Relaxed structures from a DFT study of the gas-phase oxidative addition Ir(C2H4)(acac) + Si2H6 → Ir(C2H4)(SiH3)2(acac); acac: acetylacetonate

They can include metastable forms and fragments. Learned potentials proposed many of the starting structures.

A free molecule (7 C, 17 H, 1 Ir, 2 O and 2 Si atoms, singlet), relaxed in ωB97X-D3(BJ):
29
pbc="F F F"
Ir -0.501 -0.295 -0.67
C -0.673 0.238 -2.722
H -1.69 0.286 -3.126
H -0.081 1.148 -2.869
C -0.031 -1.011 -2.606
H -0.548 -1.924 -2.915
H 1.062 -1.058 -2.647
C 3.537 1.295 0.054
H 3.46 2.162 -0.62
H 4.083 1.583 0.961
H 4.099 0.514 -0.481
C 2.149 0.782 0.348
O 1.478 0.432 -0.676
C 1.7 0.722 1.68
H 2.39 1.06 2.453
C 0.449 0.256 2.105
C 0.119 0.236 3.575
H -0.119 -0.797 3.873
H 0.939 0.618 4.196
H -0.786 0.839 3.744
O -0.497 -0.182 1.359
Si -2.648 0.558 -0.694
H -3.207 0.665 0.681
H -2.513 1.95 -1.225
H -3.681 -0.104 -1.544
Si -1.916 -2.122 -0.585
H -1.018 -3.243 -0.16
H -3.038 -2.083 0.398
H -2.517 -2.527 -1.889
